Relaxed structures from a DFT study of an O vacancy holding one H in amorphous In-Zn oxide (In:Zn = 5:1)

They can include metastable forms and reference structures, such as a clean host or a free molecule. Learned potentials proposed many of the starting structures, and made any amorphous part.

A periodic cell (HIn60O101Zn12, charge +1), relaxed in HSE06:
174
Lattice="13.3101 0 0 0 13.3101 0 0 0 13.3101" pbc="T T T"
O 1.96 4.765 0.103
O 4.461 7.276 0.164
In 12.787 10.341 0.256
O 6.672 0.371 0.489
In 5.632 2.276 0.548
In 9.872 2.501 0.486
In 2.663 8.627 0.541
O 2.887 12.662 0.526
O 3.561 2.146 0.616
Zn 11.283 6.988 0.666
O 0.364 1.913 0.774
In 8.01 5.112 0.804
O 9.677 11.918 0.846
In 5.836 8.772 0.869
O 8.022 8.867 0.861
In 0.056 3.941 1.111
In 3.634 5.571 1.238
O 7.665 3.101 1.317
O 1.159 9.997 1.438
In 2.092 1.031 1.474
O 4.084 9.616 1.737
O 9.553 6.154 1.777
In 9.517 10.127 1.817
In 8.089 13.08 1.828
O 11.254 3.482 1.887
In 11.429 12.816 1.922
O 9.899 1.024 2.029
O 6.732 6.115 2.098
In 2.948 11.329 2.088
O 2.603 7.293 2.259
O 11.812 10.774 2.251
O 12.078 6.822 2.627
O 5.334 1.989 2.727
O 7.826 11.213 2.665
O 1.229 12.486 2.684
In 8.108 7.563 2.771
O 0.907 4.687 2.855
O 6.134 8.671 3.04
O 4.147 4.945 3.113
In 10.782 5.104 3.193
In 0.791 6.762 3.169
O 9.702 8.764 3.295
O 2.044 1.951 3.434
In 7.43 2.767 3.354
In 0.304 10.475 3.4
O 4.429 11.937 3.468
O 12.118 0.479 3.649
O 7.496 0.715 3.684
In 10.845 2.182 3.674
In 3.925 8.48 3.666
In 3.881 3.05 3.798
O 2.367 9.976 3.937
In 5.96 5.697 3.969
In 6.424 10.572 4.008
In 5.358 0.352 4.059
O 9.236 3.574 4.059
In 0.813 0.223 4.402
O 13.206 8.636 4.407
In 11.223 8.046 4.466
In 0.774 3.506 4.564
O 12.04 3.784 4.558
O 6.211 3.791 4.672
O 7.617 6.833 4.739
O 10.635 6.107 5.023
O 1.872 6.698 4.972
O 4.737 7.017 5.082
O 13.058 11.682 5.139
O 9.991 1.156 5.313
O 4.801 9.775 5.348
O 9.591 11.727 5.252
O 6.301 12.292 5.324
In 3.306 11.23 5.375
O 4.562 1.752 5.494
O 2.656 3.741 5.547
In 11.291 12.802 5.564
O 2.453 13.052 5.553
In 8.187 13.282 5.642
Zn 6.35 8.046 5.83
O 0.54 1.806 5.871
O 7.357 9.748 5.866
Zn 9.22 2.971 6.066
In 3.38 5.663 6.119
In 1.291 8.283 6.094
O 10.128 8.486 6.276
In 2.635 1.624 6.425
Zn 11.65 4.932 6.364
In 8.952 6.561 6.365
O 7.669 1.813 6.641
In 5.941 3.003 6.639
O 1.894 10.148 6.711
In 9.265 10.353 6.734
Zn 13.277 10.895 6.934
In 6.074 10.942 7.038
O 8.07 4.654 7.112
O 10.79 3.305 7.191
O 5.012 4.784 7.208
Zn 12.306 1.918 7.289
O 13.282 4.782 7.434
O 13.04 7.93 7.369
O 11.696 0.098 7.483
O 7.236 7.386 7.527
O 4.25 11.832 7.518
O 7.78 12.155 7.509
O 2.54 6.828 7.637
O 11.437 10.57 7.644
O 10.514 6.245 7.812
In 11.177 8.392 8.198
O 2.963 1.054 8.334
In 6.499 5.614 8.507
In 0.505 6.398 8.536
In 2.539 11.066 8.528
Zn 7.685 1.439 8.599
O 5.712 1.831 8.602
In 9.61 4.516 8.633
O 0.581 11.569 8.702
O 8.921 9.913 8.764
In 4.668 0.038 8.994
O 0.034 2.081 8.973
Zn 12.765 3.857 9.12
O 6.163 10.21 9.133
In 11.963 12.159 9.13
In 7.36 8.49 9.32
In 3.473 7.369 9.423
O 8.544 2.894 9.635
O 3.268 9.446 9.648
In 7.853 11.65 9.552
O 8.271 5.674 9.829
O 5.578 7.241 9.801
O 8.584 0.301 9.876
In 1.769 1.663 9.863
O 11.004 3.728 9.992
O 1.28 7.576 9.989
H 10.121 10.562 9.96
Zn 4.99 2.801 10.201
O 5.786 4.535 10.193
O 3.342 12.121 10.241
O 13.248 5.245 10.432
O 5.989 12.564 10.436
In 10.134 1.826 10.56
O 10.84 10.887 10.552
O 11.489 0.217 10.714
O 3.18 2.808 10.753
In 4.79 10.536 10.864
O 3.218 6.09 11.035
O 8.616 8.537 11.036
In 10.894 8.497 11.092
In 1.491 9.254 11.061
In 7.577 3.964 11.164
O 1.256 0.548 11.493
Zn 8.642 6.664 11.485
O 0.416 10.851 11.748
O 8.303 11.576 11.675
In 7.277 0.329 11.786
O 6.343 2.268 11.759
In 11.382 4.745 11.758
In 5.146 5.979 11.758
In 1.229 6.052 11.853
In 2.161 12.077 12.027
O 10.492 6.622 12.058
In 10.23 12.333 12.102
In 12.803 1.018 12.346
O 5.978 9.682 12.304
O 3.083 10.115 12.252
O 9.284 0.986 12.391
O 11.509 2.613 12.36
O 7.149 5.843 12.386
Zn 7.903 9.791 12.354
Zn 3.139 3.412 12.546
O 9.23 4.092 12.56
O 1.113 7.944 12.7
O 4.835 4.388 13.234
O 11.249 9.003 13.18
O 12.605 5.48 13.275
O 12.128 12.56 13.297
